Relaxed surfaces of SnSbTe3 (P21/m)

Miller indices refer to the conventional cell with roughly a = 7.4 Å, b = 4.3 Å, c = 10.6 Å, beta = 91.1°. A slab's termination, or an adsorbate's site, needn't be the most stable one. Unless it was free, the lattice is the bulk crystal's, which may come from another functional.

A (001) slab (2 Sb, 2 Sn and 6 Te atoms), relaxed in RPBE:
10
Lattice="4.2704 0 0 0 7.2952 0 0 0 21.777" pbc="T T F"
Te 1.068 0.585 7.08
Te 3.203 4.229 7.061
Sb 1.068 3.02 8.795
Sn 3.203 6.679 8.829
Te 3.203 1.851 10.88
Te 1.068 5.445 10.897
Sn 1.068 0.617 12.948
Sb 3.203 4.276 12.982
Te 1.068 3.066 14.716
Te 3.203 6.71 14.697

A (001) slab with O added as an adsorbate (1 O, 4 Sb, 4 Sn and 12 Te atoms), relaxed in RPBE with the first 12 atoms held:
21
Lattice="4.2704 7.2952 0 -4.2704 7.2952 0 0 0 21.777" pbc="T T F"
Te -1.068 4.229 5.811
Te -3.203 7.88 5.83
Te 1.068 7.88 5.83
Te -1.068 11.524 5.811
Sb 1.068 3.02 7.545
Sb 1.068 10.315 7.545
Sn -1.068 6.679 7.579
Sn 3.203 6.679 7.579
Te -1.068 1.851 9.63
Te 1.068 5.445 9.647
Te -1.068 9.146 9.63
Te 1.068 12.74 9.647
Sn 1.068 7.971 11.633
Sb -1.089 4.355 11.711
Sn -3.203 7.858 11.723
Sb -1.046 11.65 11.711
Te -1.008 6.711 13.415
Te 3.143 6.711 13.415
O -3.203 9.106 13.456
Te 1.068 10.379 13.457
Te 1.068 3.741 13.713

A (001) slab with O added as an adsorbate (1 O, 4 Sb, 4 Sn and 12 Te atoms), relaxed in RPBE with the first 12 atoms held:
21
Lattice="4.2704 7.2952 0 -4.2704 7.2952 0 0 0 21.777" pbc="T T F"
Te -1.068 4.229 5.811
Te -3.203 7.88 5.83
Te 1.068 7.88 5.83
Te -1.068 11.524 5.811
Sb 1.068 3.02 7.545
Sb 1.068 10.315 7.545
Sn -1.068 6.679 7.579
Sn 3.203 6.679 7.579
Te -1.068 1.851 9.63
Te 1.068 5.445 9.647
Te -1.068 9.146 9.63
Te 1.068 12.74 9.647
Sn -3.141 7.877 11.55
Sn 1.063 8.01 11.636
Sb -1.071 4.301 11.733
Sb -1.159 11.486 11.957
Te -1.057 6.739 13.41
Te 0.953 2.915 13.481
Te 1.078 10.388 13.487
O 2.795 5.43 13.586
Te 3.29 7.355 13.601

A (001) slab with O added as an adsorbate (1 O, 4 Sb, 4 Sn and 12 Te atoms), relaxed in RPBE with the first 12 atoms held:
21
Lattice="4.2704 7.2952 0 -4.2704 7.2952 0 0 0 21.777" pbc="T T F"
Te -1.068 4.229 5.811
Te -3.203 7.88 5.83
Te 1.068 7.88 5.83
Te -1.068 11.524 5.811
Sb 1.068 3.02 7.545
Sb 1.068 10.315 7.545
Sn -1.068 6.679 7.579
Sn 3.203 6.679 7.579
Te -1.068 1.851 9.63
Te 1.068 5.445 9.647
Te -1.068 9.146 9.63
Te 1.068 12.74 9.647
Sn -3.211 7.766 11.627
Sn 1.076 7.766 11.627
Sb -1.068 4.21 11.693
Sb -1.068 11.285 11.668
Te 1.064 2.945 13.415
Te -1.068 6.644 13.389
Te 1.071 10.24 13.415
Te 3.203 6.945 13.638
O 3.203 8.796 14.207

A (001) slab (4 Sb, 4 Sn and 12 Te atoms), relaxed in RPBE with the first 12 atoms held:
20
Lattice="4.2704 7.2952 0 -4.2704 7.2952 0 0 0 21.777" pbc="T T F"
Te -1.068 4.229 5.811
Te -3.203 7.88 5.83
Te 1.068 7.88 5.83
Te -1.068 11.524 5.811
Sb 1.068 3.02 7.545
Sb 1.068 10.315 7.545
Sn -1.068 6.679 7.579
Sn 3.203 6.679 7.579
Te -1.068 1.851 9.63
Te 1.068 5.445 9.647
Te -1.068 9.146 9.63
Te 1.068 12.74 9.647
Sn -3.203 7.902 11.667
Sn 1.068 7.915 11.651
Sb -1.065 4.274 11.768
Sb -1.071 11.57 11.768
Te -1.055 6.712 13.423
Te 3.19 6.712 13.423
Te 1.068 3.055 13.472
Te 1.068 10.344 13.466

A (001) slab with CO added as an adsorbate (1 C, 1 O, 4 Sb, 4 Sn and 12 Te atoms), relaxed in RPBE with the first 12 atoms held:
22
Lattice="4.2704 7.2952 0 -4.2704 7.2952 0 0 0 21.777" pbc="T T F"
Te -1.068 4.229 5.811
Te -3.203 7.88 5.83
Te 1.068 7.88 5.83
Te -1.068 11.524 5.811
Sb 1.068 3.02 7.545
Sb 1.068 10.315 7.545
Sn -1.068 6.679 7.579
Sn 3.203 6.679 7.579
Te -1.068 1.851 9.63
Te 1.068 5.445 9.647
Te -1.068 9.146 9.63
Te 1.068 12.74 9.647
Sn -3.202 7.908 11.65
Sn 1.067 7.908 11.65
Sb -1.068 4.272 11.75
Sb -1.068 11.566 11.751
Te -1.068 6.719 13.411
Te 3.203 6.718 13.41
Te 1.067 3.05 13.458
Te 1.068 10.346 13.458
O 3.203 8.515 17.746
C 3.203 7.466 18.193

A (001) slab with CO2H added as an adsorbate (1 C, 1 H, 2 O, 4 Sb, 4 Sn and 12 Te atoms), relaxed in RPBE with the first 12 atoms held:
24
Lattice="4.2704 7.2952 0 -4.2704 7.2952 0 0 0 21.777" pbc="T T F"
Te -1.068 4.229 5.811
Te -3.203 7.88 5.83
Te 1.068 7.88 5.83
Te -1.068 11.524 5.811
Sb 1.068 3.02 7.545
Sb 1.068 10.315 7.545
Sn -1.068 6.679 7.579
Sn 3.203 6.679 7.579
Te -1.068 1.851 9.63
Te 1.068 5.445 9.647
Te -1.068 9.146 9.63
Te 1.068 12.74 9.647
Sb -1.048 11.379 11.55
Sn -3.195 7.884 11.722
Sn 1.041 7.941 11.707
Sb -1.076 4.253 11.805
Te 1.1 3.063 13.439
Te 3.186 6.648 13.543
Te -1.075 6.683 13.506
Te 1.034 10.364 13.465
H -3.212 7.024 15.435
C 3.496 7.565 15.626
O -3.806 7.406 16.12
O 2.584 8.065 16.219
